Relaxed crystal structures

Tm2Sn2O7 (Fd-3m), relaxed in r2SCAN:
{"group": "Fd-3m", "origin": 2, "cell": {"a": 10.298}, "sites": [["Tm", "16c", 0, 0, 0], ["Sn", "16d", 0.5, 0.5, 0.5], ["O", "8a", 0.125, 0.125, 0.125], ["O", "48f", 0.4096, 0.125, 0.125]]}

Nd2Pt2O7 (Fd-3m), relaxed in r2SCAN:
{"group": "Fd-3m", "origin": 2, "cell": {"a": 10.428}, "sites": [["Nd", "16c", 0, 0, 0], ["Pt", "16d", 0.5, 0.5, 0.5], ["O", "8a", 0.125, 0.125, 0.125], ["O", "48f", 0.4161, 0.125, 0.125]]}
